Relaxed point defects in Ba2CaTeO6 (Fm-3m)

Each is one defect in a periodic cell, named by the atoms that it adds and removes. Nearby atoms may have rearranged, and its site needn't be the most stable one. Unless it was free, the lattice is the bulk crystal's, which may come from another functional.

One Ca vacancy (Ba26Ca12O78Te13, charge -2), loosely relaxed in r2SCAN:
129
Lattice="12.6145 0 -4.2048 4.2048 -12.6145 0 0 4.2048 -12.6145" pbc="T T T"
O 12.57 -8.413 -14.888
O 12.612 -0.041 -14.889
Ba 14.826 -6.417 -14.826
Ba 10.621 2.212 -14.827
Ba 10.511 -6.306 -14.718
Ba 10.51 -2.097 -14.716
O 12.611 -4.204 -14.542
O 8.408 -0.008 -14.546
O 6.543 -8.408 -12.612
Te 8.439 -8.409 -12.612
O 10.361 -8.41 -12.605
Ca 12.628 -8.412 -12.62
O 14.889 -8.407 -12.573
O 8.453 -6.477 -12.611
O 4.207 -6.074 -12.612
O 12.611 -6.136 -12.608
Te 4.206 -4.178 -12.612
O 6.139 -4.167 -12.613
Ca 8.405 -4.211 -12.611
O 10.692 -4.204 -12.613
Te 12.624 -4.214 -12.621
O 14.546 -4.205 -12.607
O 4.213 -2.255 -12.612
O 12.618 -2.284 -12.61
O 8.416 -1.925 -12.616
O 1.931 -0.041 -12.616
Ca 4.199 0.012 -12.615
O 6.487 -0.005 -12.617
Te 8.417 0.006 -12.623
O 10.339 -0.007 -12.611
Ca 12.615 0.005 -12.627
O 8.408 1.927 -12.61
O 4.245 2.273 -12.611
O 12.616 2.273 -12.573
O 8.449 -8.409 -10.679
O 4.207 -4.165 -10.679
O 12.618 -4.214 -10.69
O 8.408 -0.002 -10.692
Ba 6.203 -6.413 -10.615
Ba 1.992 2.212 -10.62
Ba 10.503 -6.307 -10.505
Ba 14.716 -6.308 -10.519
Ba 2.102 -2.104 -10.512
Ba 6.312 -2.113 -10.51
Ba 10.511 -2.109 -10.502
Ba 6.3 2.101 -10.511
Ba 10.511 2.102 -10.511
O 12.613 -0.009 -10.36
O 4.207 -8.408 -10.276
O 12.61 -8.415 -10.331
O 8.415 -4.201 -10.336
O 4.21 -0.004 -10.339
O 10.679 -0.003 -8.451
O 12.607 -10.343 -8.41
Te 4.207 -8.409 -8.38
O 6.139 -8.409 -8.366
Ca 8.404 -8.407 -8.413
O 10.69 -8.413 -8.401
Te 12.621 -8.42 -8.4
O 14.542 -8.408 -8.41
O 4.207 -6.476 -8.369
O 12.614 -6.489 -8.411
O 8.414 -6.132 -8.403
Ca 4.208 -4.21 -8.414
O 6.483 -4.199 -8.404
Te 8.409 -4.206 -8.409
O 10.336 -4.212 -8.414
Ca 12.611 -4.202 -8.404
O 8.405 -2.279 -8.415
O 4.204 -1.923 -8.407
O 12.612 -1.936 -8.449
O 2.277 -0.004 -8.408
Te 4.198 0.009 -8.418
O 6.129 0.001 -8.416
Ca 8.414 -0.004 -8.405
Te 12.612 -0.002 -8.438
O 4.212 1.931 -8.407
O 4.206 -8.403 -6.458
O 12.609 -8.408 -6.479
O 8.403 -4.211 -6.483
O 4.208 0.003 -6.487
O 12.611 -0.004 -6.542
Ba 6.307 -10.514 -6.307
Ba 10.518 -10.512 -6.307
Ba 6.307 -6.303 -6.316
Ba 10.507 -6.299 -6.309
Ba 14.717 -6.308 -6.306
Ba 2.102 -2.104 -6.299
Ba 6.316 -2.105 -6.313
Ba 14.826 -10.624 -6.197
Ba 10.615 -1.999 -6.203
O 8.411 -8.409 -6.126
O 4.201 -4.198 -6.128
O 12.611 -4.248 -6.139
O 8.369 -0.003 -6.139
O 4.203 -10.685 -4.245
O 12.572 -10.685 -4.207
O 8.41 -10.338 -4.208
Ca 4.204 -8.417 -4.19
O 6.479 -8.404 -4.207
Te 8.401 -8.417 -4.194
O 10.331 -8.407 -4.201
Ca 12.62 -8.424 -4.203
O 14.888 -8.371 -4.202
O 8.402 -6.486 -4.202
O 12.606 -6.157 -4.206
O 4.2 -6.128 -4.208
O 2.273 -4.207 -4.211
Te 4.195 -4.197 -4.197
O 6.126 -4.208 -4.206
Ca 8.413 -4.2 -4.207
O 10.679 -4.245 -4.206
Te 12.613 -4.235 -4.206
O 4.208 -2.276 -4.21
O 12.611 -2.339 -4.207
O 8.366 -1.935 -4.207
O 1.93 -0.004 -4.245
Ca 4.19 0 -4.198
O 6.457 -0.003 -4.213
Te 8.38 -0.003 -4.206
O 10.275 -0.004 -4.206
O 8.411 -8.403 -2.272
O 4.208 -4.207 -2.276
Ba 6.308 -6.315 -2.102
Ba 6.307 -2.106 -2.1
Ba 6.198 -10.624 -1.992
Ba 1.992 -1.994 -1.992
O 4.207 -8.371 -1.929
O 4.248 0.001 -1.93
